Relaxed structures: P3121 Se(10-10) on I-42d CuInS2(101)

3 cells of Se(10-10) on 2 of CuInS2(101), with [1-213] along [11-1]; the film is strained by +4.8% and −0.1% in the plane and −0.7% along its normal. The learned potential PET-MAD placed the film on the substrate, for up to three pairs of terminations. DFT then relaxed up to 6 Å on each side of the interface, with the rest of the substrate held and the rest of the film rigid, and the same atoms of each slab alone.

The interface (Cu20In20S40Se54), relaxed in r2SCAN+rVV10:
134
Lattice="-2.7485 6.1944 0 -8.2456 -6.1944 0 0 0 60.48" pbc="T T F"
S -6.893 -0.528 7.203
S -1.396 -0.528 7.203
S -9.383 -2.906 8.404
S -3.886 -2.906 8.404
In -7.856 1.217 8.488
In -2.358 1.217 8.488
In -5.48 -1.175 9.069
In -2.731 5.019 9.069
S -9.729 0.827 9.986
S -4.232 0.827 9.986
Cu -8.348 -3.522 10.344
Cu -5.6 2.673 10.344
S -7.009 -1.733 10.988
S -4.26 4.461 10.988
Cu -8.227 0.115 11.59
Cu -2.73 0.115 11.59
S -6.885 1.922 12.1
S -1.388 1.922 12.1
In -5.497 -2.343 12.848
In -2.748 3.852 12.848
S -9.46 -0.489 13.463
S -3.963 -0.489 13.463
In -8.246 -4.83 14.079
In -5.497 1.364 14.079
S -6.871 -2.906 14.838
S -4.123 3.289 14.838
Cu -8.246 -1.123 15.311
Cu -2.748 -1.123 15.311
S -7.031 0.73 15.927
S -1.534 0.73 15.927
Cu -5.497 -3.61 16.542
Cu -2.748 2.584 16.542
S -9.62 -1.828 17.015
S -4.123 -1.828 17.015
In -8.246 -6.098 17.774
In -5.497 0.097 17.774
S -6.712 -4.244 18.39
S -3.963 1.95 18.39
In -8.246 -2.391 19.005
In -5.497 3.803 19.005
S -6.871 -0.467 19.764
S -1.374 -0.467 19.764
Cu -8.246 1.316 20.237
Cu -2.748 1.316 20.237
S -4.282 -3.025 20.853
S -1.534 3.17 20.853
Cu -5.497 -1.171 21.469
Cu -2.748 5.023 21.469
S -9.62 0.611 21.941
S -4.123 0.611 21.941
In -8.246 -3.659 22.7
In -5.497 2.536 22.7
S -6.712 -1.805 23.316
S -3.963 4.389 23.316
In -8.246 0.048 23.932
In -2.748 0.048 23.932
S -6.871 1.973 24.691
S -1.374 1.973 24.691
Cu -5.497 -2.439 25.163
Cu -2.748 3.755 25.163
S -9.78 -0.586 25.779
S -4.282 -0.586 25.779
Cu -8.23 -4.912 26.383
Cu -5.504 1.268 26.405
S -6.857 -3.139 26.876
S -4.112 3.042 26.858
In -8.268 -1.255 27.632
In -2.737 -1.243 27.607
S -6.776 0.643 28.225
S -1.245 0.653 28.198
In -2.807 2.471 28.908
In -5.598 -3.738 28.952
S -4.124 -1.813 29.611
Cu -7.909 -5.918 29.705
S -9.659 -1.753 29.65
Cu -5.16 0.185 29.654
S -4.066 1.704 30.82
S -6.94 -4.323 30.888
Cu -5.409 3.415 30.99
Cu -8.123 -2.456 31.22
Se -7.756 -0.475 32.489
Se -1.335 1.892 32.808
Se -2.853 -1.671 33.053
Se -4.954 -2.714 33.573
Se -9.875 -0.814 33.617
Se -3.378 1.576 34.101
Se -7.863 -4.886 34.385
Se -6.207 -0.932 34.352
Se -4.109 3.675 34.807
Se -8.474 -2.125 36.581
Se -2.01 0.1 36.609
Se -6.633 2.055 36.594
Se -4.159 -0.63 37.365
Se -8.757 1.388 37.415
Se -2.357 3.438 37.461
Se -6.912 -2.766 38.268
Se -5.079 1.363 38.268
Se -3.247 5.493 38.268
Se -2.934 -2.063 40.281
Se -7.514 0.002 40.281
Se -1.101 2.067 40.281
Se -5.043 -2.716 41.139
Se -9.624 -0.651 41.139
Se -3.211 1.414 41.139
Se -7.828 -4.831 41.977
Se -5.996 -0.702 41.977
Se -4.163 3.428 41.977
Se -8.431 -2.063 43.99
Se -2.017 0.002 43.99
Se -6.598 2.067 43.99
Se -4.127 -0.651 44.848
Se -8.708 1.414 44.848
Se -2.295 3.479 44.848
Se -6.912 -2.766 45.687
Se -5.079 1.363 45.687
Se -3.247 5.493 45.687
Se -2.934 -2.063 47.7
Se -7.514 0.002 47.7
Se -1.101 2.067 47.7
Se -5.043 -2.716 48.557
Se -9.624 -0.651 48.557
Se -3.211 1.414 48.557
Se -7.812 -4.824 49.371
Se -5.979 -0.694 49.371
Se -4.147 3.435 49.371
Se -8.412 -2.062 51.51
Se -1.999 0.003 51.51
Se -6.58 2.067 51.51
Se -4.099 -0.653 52.4
Se -8.68 1.412 52.4
Se -2.267 3.477 52.4
Se -6.904 -2.796 53.186
Se -5.072 1.334 53.186
Se -3.24 5.463 53.186

The strained slab of P3121 Se(10-10) alone (Se54), relaxed in r2SCAN+rVV10:
54
Lattice="-2.7485 6.1944 0 -8.2456 -6.1944 0 0 0 33.6" pbc="T T F"
Se -3.015 -2.096 6.657
Se -7.596 -0.032 6.657
Se -1.183 2.033 6.657
Se -5.141 -2.713 7.471
Se -9.722 -0.649 7.472
Se -3.308 1.416 7.472
Se -7.897 -4.816 8.34
Se -6.065 -0.686 8.34
Se -4.232 3.444 8.34
Se -8.49 -2.082 10.394
Se -2.077 -0.018 10.394
Se -6.657 2.047 10.394
Se -4.205 -0.695 11.23
Se -8.785 1.37 11.23
Se -2.372 3.434 11.23
Se -6.952 -2.792 12.078
Se -5.119 1.338 12.078
Se -3.287 5.467 12.078
Se -2.974 -2.088 14.09
Se -7.555 -0.023 14.09
Se -1.141 2.041 14.09
Se -5.084 -2.741 14.948
Se -9.665 -0.676 14.948
Se -3.251 1.388 14.948
Se -7.868 -4.856 15.787
Se -6.036 -0.727 15.787
Se -4.203 3.403 15.787
Se -8.471 -2.088 17.8
Se -2.058 -0.023 17.8
Se -6.638 2.041 17.8
Se -4.167 -0.676 18.657
Se -8.748 1.388 18.657
Se -2.335 3.453 18.657
Se -6.952 -2.792 19.496
Se -5.119 1.338 19.496
Se -3.287 5.467 19.496
Se -2.974 -2.088 21.509
Se -7.555 -0.023 21.509
Se -1.141 2.041 21.509
Se -5.084 -2.741 22.367
Se -9.665 -0.676 22.367
Se -3.251 1.388 22.367
Se -7.852 -4.849 23.181
Se -6.019 -0.72 23.181
Se -4.187 3.41 23.181
Se -8.452 -2.088 25.32
Se -2.039 -0.023 25.32
Se -6.62 2.042 25.32
Se -4.139 -0.678 26.209
Se -8.72 1.387 26.209
Se -2.307 3.452 26.209
Se -6.945 -2.821 26.995
Se -5.112 1.308 26.995
Se -3.28 5.438 26.995

The interface (Cu20In20S40Se54), relaxed in r2SCAN+rVV10:
134
Lattice="-2.7485 6.1944 0 -8.2456 -6.1944 0 0 0 60.48" pbc="T T F"
S -6.781 -4.136 7.159
S -4.032 2.058 7.159
Cu -8.252 -5.532 7.795
Cu -5.503 0.663 7.795
Cu -7.936 -2.775 8.447
Cu -5.187 3.42 8.447
S -7.004 -0.626 8.626
S -1.507 -0.626 8.626
In -8.35 1.441 9.207
In -2.853 1.441 9.207
S -9.519 -2.957 9.99
S -4.022 -2.957 9.99
In -5.496 -1.04 10.575
In -2.747 5.154 10.575
S -9.6 0.859 11.314
S -4.103 0.859 11.314
Cu -8.233 -3.565 11.797
Cu -5.484 2.629 11.797
S -7.031 -1.709 12.408
S -4.282 4.486 12.408
Cu -8.246 0.145 13.024
Cu -2.748 0.145 13.024
S -6.871 1.927 13.497
S -1.374 1.927 13.497
In -5.497 -2.343 14.256
In -2.748 3.852 14.256
S -9.46 -0.489 14.872
S -3.963 -0.489 14.872
In -8.246 -4.83 15.487
In -5.497 1.364 15.487
S -6.871 -2.906 16.246
S -4.123 3.289 16.246
Cu -8.246 -1.123 16.719
Cu -2.748 -1.123 16.719
S -7.031 0.73 17.335
S -1.534 0.73 17.335
Cu -5.497 -3.61 17.951
Cu -2.748 2.584 17.951
S -9.62 -1.828 18.423
S -4.123 -1.828 18.423
In -8.246 -6.098 19.182
In -5.497 0.097 19.182
S -6.712 -4.244 19.798
S -3.963 1.95 19.798
In -8.246 -2.391 20.414
In -5.497 3.803 20.414
S -6.871 -0.467 21.172
S -1.374 -0.467 21.172
Cu -8.246 1.316 21.645
Cu -2.748 1.316 21.645
S -4.282 -3.025 22.261
S -1.534 3.17 22.261
Cu -5.497 -1.171 22.877
Cu -2.748 5.023 22.877
S -9.62 0.611 23.35
S -4.123 0.611 23.35
In -8.246 -3.659 24.108
In -5.497 2.536 24.108
S -6.712 -1.805 24.724
S -3.963 4.389 24.724
In -8.246 0.048 25.34
In -2.748 0.048 25.34
S -6.862 1.966 26.096
S -1.381 1.969 26.104
Cu -5.499 -2.449 26.575
Cu -2.76 3.761 26.598
S -9.773 -0.576 27.181
S -4.275 -0.598 27.186
Cu -5.531 1.226 27.824
Cu -8.336 -4.981 27.881
S -6.918 -3.18 28.226
S -4.173 3.049 28.268
In -8.12 -1.113 28.974
In -2.822 -1.215 29.125
S -6.646 0.672 29.726
S -1.177 0.525 29.774
In -2.344 2.637 29.827
In -5.419 -3.654 30.134
S -9.394 -1.804 30.93
S -4.18 -1.81 31.035
Se -7.016 -3.305 32.68
Se -4.889 1.21 33.012
Se -3.468 4.787 32.983
Se -7.029 0.317 33.516
Se -9.148 -4.117 33.626
Se -2.743 -1.704 34.162
Se -5.463 -4.036 34.364
Se -9.969 -2.087 34.501
Se -3.483 0.477 34.79
Se -7.781 -5.36 36.604
Se -5.947 -1.168 36.628
Se -4.092 3.051 36.655
Se -6.237 2.32 37.427
Se -8.068 -1.838 37.459
Se -1.666 0.217 37.477
Se -4.394 -1.864 38.302
Se -8.975 0.201 38.302
Se -2.562 2.266 38.302
Se -6.83 -3.225 40.315
Se -4.997 0.905 40.315
Se -3.165 5.034 40.315
Se -8.939 -3.878 41.173
Se -2.526 -1.813 41.173
Se -7.107 0.252 41.173
Se -5.31 -3.928 42.011
Se -9.891 -1.864 42.011
Se -3.478 0.201 42.011
Se -7.746 -5.29 44.024
Se -5.913 -1.16 44.024
Se -4.081 2.97 44.024
Se -8.023 -1.813 44.882
Se -1.61 0.252 44.882
Se -6.191 2.317 44.882
Se -4.394 -1.864 45.72
Se -8.975 0.201 45.72
Se -2.562 2.266 45.72
Se -6.83 -3.225 47.733
Se -4.997 0.905 47.733
Se -3.165 5.034 47.733
Se -8.939 -3.878 48.591
Se -2.526 -1.813 48.591
Se -7.107 0.252 48.591
Se -5.294 -3.921 49.405
Se -9.875 -1.856 49.405
Se -3.462 0.209 49.405
Se -7.727 -5.289 51.544
Se -5.894 -1.159 51.544
Se -4.062 2.97 51.544
Se -7.995 -1.815 52.433
Se -1.582 0.25 52.433
Se -6.163 2.315 52.433
Se -4.387 -1.893 53.219
Se -8.968 0.172 53.219
Se -2.555 2.237 53.219
